Relaxed crystal structures

Bi2Ni6O9 (P-3), relaxed in r2SCAN+U:
{"group": "P-3", "cell": {"a": 5.186, "c": 9.852}, "sites": [["Bi", "2d", "1/3", "2/3", 0.3679], ["Ni", "6g", 0.3345, 0.0097, 0.1219], ["O", "6g", 0.3324, 0.3514, 0.2389], ["O", "1a", 0, 0, 0], ["O", "2d", "1/3", "2/3", -0.0028]]}

KNi3SbO6 (C2/m), relaxed in r2SCAN+U:
{"group": "C2/m", "cell": {"a": 5.324, "b": 9.029, "c": 11.082, "beta": 97.56}, "sites": [["K", "4h", 0, 0.1751, 0.5], ["Ni", "4g", 0, 0.326, 0], ["Ni", "8j", 0.7369, 0.335, 0.223], ["Sb", "4i", 0.7383, 0, 0.2221], ["O", "4i", 0.4049, 0, 0.1133], ["O", "8j", 0.3458, 0.3307, 0.1147], ["O", "4i", 0.0813, 0, 0.311], ["O", "8j", 0.1034, 0.3392, 0.3153]]}

KLiNi6Sb2O12 (C2/m), relaxed in r2SCAN+U:
{"group": "C2/m", "cell": {"a": 5.274, "b": 9.03, "c": 11.47, "beta": 101.12}, "sites": [["K", "2d", 0.5, 0, 0.5], ["Li", "2a", 0, 0, 0], ["Ni", "4g", 0, 0.3305, 0], ["Ni", "8j", 0.7661, 0.3322, 0.2197], ["Sb", "4i", 0.7691, 0, 0.2254], ["O", "4i", 0.4131, 0, 0.109], ["O", "8j", 0.3666, 0.3392, 0.1072], ["O", "4i", 0.1282, 0, 0.3015], ["O", "8j", 0.1367, 0.3375, 0.3055]]}

CsLiNi6Sb2O12 (C2/m), relaxed in r2SCAN+U:
{"group": "C2/m", "cell": {"a": 5.283, "b": 9.034, "c": 12.2, "beta": 100.75}, "sites": [["Cs", "2d", 0.5, 0, 0.5], ["Li", "2a", 0, 0, 0], ["Ni", "4g", 0, 0.3303, 0], ["Ni", "8j", 0.7639, 0.3325, 0.2064], ["Sb", "4i", 0.7657, 0, 0.2113], ["O", "4i", 0.4119, 0, 0.1026], ["O", "8j", 0.3649, 0.3391, 0.1004], ["O", "4i", 0.1229, 0, 0.2828], ["O", "8j", 0.1338, 0.3369, 0.2866]]}

CsLiNi12Sb2O18 (C2/m), relaxed in r2SCAN+U:
{"group": "C2/m", "cell": {"a": 5.215, "b": 9.024, "c": 16.837, "beta": 91.85}, "sites": [["Cs", "2c", 0, 0, 0.5], ["Li", "2a", 0, 0, 0], ["Ni", "4g", 0, 0.3334, 0], ["Ni", "4i", 0.6833, 0, 0.1375], ["Ni", "8j", 0.6794, 0.3353, 0.1372], ["Ni", "8j", 0.3623, 0.3326, 0.2892], ["Sb", "4i", 0.3639, 0, 0.2938], ["O", "4i", 0.3486, 0, 0.0718], ["O", "8j", 0.3366, 0.3293, 0.0732], ["O", "4i", 0.0416, 0, 0.2139], ["O", "8j", 0.0107, 0.3437, 0.2149], ["O", "4i", 0.6974, 0, 0.3461], ["O", "8j", 0.7038, 0.3366, 0.3467]]}

CsLiNi12Ta2O18 (C2/m), relaxed in r2SCAN+U:
{"group": "C2/m", "cell": {"a": 5.19, "b": 8.965, "c": 16.888, "beta": 92.13}, "sites": [["Cs", "2c", 0, 0, 0.5], ["Li", "2a", 0, 0, 0], ["Ni", "4g", 0, 0.3335, 0], ["Ni", "4i", 0.6873, 0, 0.1376], ["Ni", "8j", 0.6812, 0.3344, 0.1375], ["Ni", "8j", 0.3674, 0.3325, 0.2863], ["Ta", "4i", 0.37, 0, 0.2983], ["O", "4i", 0.3502, 0, 0.0725], ["O", "8j", 0.3384, 0.3296, 0.0729], ["O", "4i", 0.0389, 0, 0.2144], ["O", "8j", 0.0185, 0.3399, 0.215], ["O", "4i", 0.7006, 0, 0.3469], ["O", "8j", 0.7118, 0.3385, 0.348]]}

CsNi12AlTi2O18 (C2/m), relaxed in r2SCAN+U:
{"group": "C2/m", "cell": {"a": 5.161, "b": 8.91, "c": 16.794, "beta": 92.05}, "sites": [["Cs", "2c", 0, 0, 0.5], ["Al", "2a", 0, 0, 0], ["Ni", "4g", 0, 0.3337, 0], ["Ni", "4i", 0.6868, 0, 0.1451], ["Ni", "8j", 0.6833, 0.3326, 0.1447], ["Ni", "8j", 0.3688, 0.3325, 0.2908], ["Ti", "4i", 0.3691, 0, 0.3033], ["O", "4i", 0.3178, 0, 0.0654], ["O", "8j", 0.3523, 0.3445, 0.0657], ["O", "4i", 0.0327, 0, 0.2111], ["O", "8j", 0.0216, 0.3363, 0.2098], ["O", "4i", 0.6961, 0, 0.3454], ["O", "8j", 0.7139, 0.3399, 0.3472]]}

CsLi3Ni10Te2O18 (C2/m), relaxed in r2SCAN+U:
{"group": "C2/m", "cell": {"a": 5.19, "b": 9.001, "c": 16.931, "beta": 92.25}, "sites": [["Cs", "2c", 0, 0, 0.5], ["Li", "2a", 0, 0, 0], ["Ni", "4g", 0, 0.3346, 0], ["Li", "4i", 0.6828, 0, 0.1225], ["Ni", "8j", 0.6802, 0.3375, 0.1328], ["Ni", "8j", 0.3581, 0.3326, 0.2886], ["Te", "4i", 0.3611, 0, 0.2911], ["O", "4i", 0.3396, 0, 0.0707], ["O", "8j", 0.3402, 0.3252, 0.0735], ["O", "4i", 0.0469, 0, 0.2198], ["O", "8j", 0.0013, 0.3434, 0.2223], ["O", "4i", 0.6853, 0, 0.3472], ["O", "8j", 0.7076, 0.3432, 0.3485]]}

CsLiNi12Sb2O18 (Cm), relaxed in r2SCAN+U:
{"group": "Cm", "cell": {"a": 5.223, "b": 9.009, "c": 16.833, "beta": 91.8}, "sites": [["Cs", "2a", 0.0036, 0, 0.4943], ["Ni", "2a", -0.0031, 0, 0.0038], ["Ni", "4b", 0.0014, 0.3349, 0.0038], ["Li", "2a", 0.6819, 0, 0.1404], ["Ni", "4b", 0.6819, 0.3322, 0.141], ["Ni", "2a", 0.319, 0, 0.862], ["Ni", "4b", 0.3191, 0.3333, 0.862], ["Ni", "4b", 0.3666, 0.3322, 0.2888], ["Ni", "4b", 0.6366, 0.333, 0.7107], ["Sb", "2a", 0.3683, 0, 0.2925], ["Sb", "2a", 0.636, 0, 0.7055], ["O", "2a", 0.3309, 0, 0.0684], ["O", "4b", 0.3443, 0.3294, 0.0698], ["O", "2a", 0.659, 0, 0.9291], ["O", "4b", 0.6586, 0.3332, 0.9269], ["O", "2a", 0.052, 0, 0.2143], ["O", "4b", 0.01, 0.3393, 0.2147], ["O", "2a", 0.9566, 0, 0.786], ["O", "4b", 0.9888, 0.3437, 0.786], ["O", "2a", 0.7009, 0, 0.345], ["O", "4b", 0.7086, 0.3374, 0.3473], ["O", "2a", 0.3022, 0, 0.6544], ["O", "4b", 0.296, 0.3358, 0.6537]]}

CsLiNi12Sb2O18 (P-1), relaxed in r2SCAN+U:
{"group": "P-1", "cell": {"a": 5.209, "b": 5.213, "c": 16.87, "alpha": 87.06, "beta": 87.09, "gamma": 119.97}, "sites": [["Cs", "1h", 0.5, 0.5, 0.5], ["Li", "1a", 0, 0, 0], ["Ni", "2i", 0.3335, 0.6668, 0], ["Ni", "2i", 0.6232, 0.9546, 0.1378], ["Ni", "2i", 0.9553, 0.6251, 0.1376], ["Ni", "2i", 0.2841, 0.2835, 0.1376], ["Ni", "2i", 0.5699, 0.5708, 0.2881], ["Ni", "2i", 0.9028, 0.2375, 0.2905], ["Sb", "2i", 0.2354, 0.9022, 0.2953], ["O", "2i", 0.3171, 0.9762, 0.0719], ["O", "2i", 0.6338, 0.6341, 0.0735], ["O", "2i", 0.9754, 0.3172, 0.0734], ["O", "2i", 0.9485, 0.9291, 0.2147], ["O", "2i", 0.2609, 0.6167, 0.2155], ["O", "2i", 0.5732, 0.2402, 0.2155], ["O", "2i", 0.5462, 0.8833, 0.3475], ["O", "2i", 0.8878, 0.5574, 0.3473], ["O", "2i", 0.2187, 0.2143, 0.3473]]}

CsLiNi12Sb2O18 (P1), relaxed in r2SCAN+U:
{"group": "P1", "cell": {"a": 5.217, "b": 5.209, "c": 16.876, "alpha": 87.1, "beta": 86.95, "gamma": 120.06}, "sites": [["Cs", "1a", 0.5038, 0.5033, 0.4945], ["Ni", "1a", 0.9951, 0.9986, 0.0039], ["Ni", "1a", 0.3345, 0.6683, 0.0039], ["Ni", "1a", 0.6648, 0.3291, 0.0039], ["Li", "1a", 0.6189, 0.9539, 0.1408], ["Ni", "1a", 0.3798, 0.0458, 0.8618], ["Ni", "1a", 0.9524, 0.6173, 0.1414], ["Ni", "1a", 0.0461, 0.3794, 0.8617], ["Ni", "1a", 0.2871, 0.288, 0.1414], ["Ni", "1a", 0.7133, 0.713, 0.8617], ["Ni", "1a", 0.5725, 0.5707, 0.2874], ["Ni", "1a", 0.4303, 0.4293, 0.7115], ["Ni", "1a", 0.906, 0.2382, 0.2902], ["Ni", "1a", 0.0978, 0.7637, 0.7095], ["Sb", "1a", 0.2386, 0.9025, 0.2939], ["Sb", "1a", 0.7661, 0.0986, 0.7044], ["O", "1a", 0.3008, 0.977, 0.0686], ["O", "1a", 0.6903, 0.0236, 0.929], ["O", "1a", 0.6429, 0.6352, 0.07], ["O", "1a", 0.3576, 0.358, 0.9267], ["O", "1a", 0.9842, 0.318, 0.07], ["O", "1a", 0.0239, 0.6907, 0.9268], ["O", "1a", 0.9575, 0.9287, 0.215], ["O", "1a", 0.0507, 0.0713, 0.7854], ["O", "1a", 0.2547, 0.6074, 0.2154], ["O", "1a", 0.7391, 0.3836, 0.7855], ["O", "1a", 0.5759, 0.2489, 0.2152], ["O", "1a", 0.4267, 0.7596, 0.7855], ["O", "1a", 0.5482, 0.8833, 0.3464], ["O", "1a", 0.455, 0.1172, 0.6532], ["O", "1a", 0.8908, 0.5585, 0.3477], ["O", "1a", 0.1141, 0.4446, 0.6532], ["O", "1a", 0.2207, 0.2125, 0.3477], ["O", "1a", 0.7821, 0.7851, 0.6532]]}
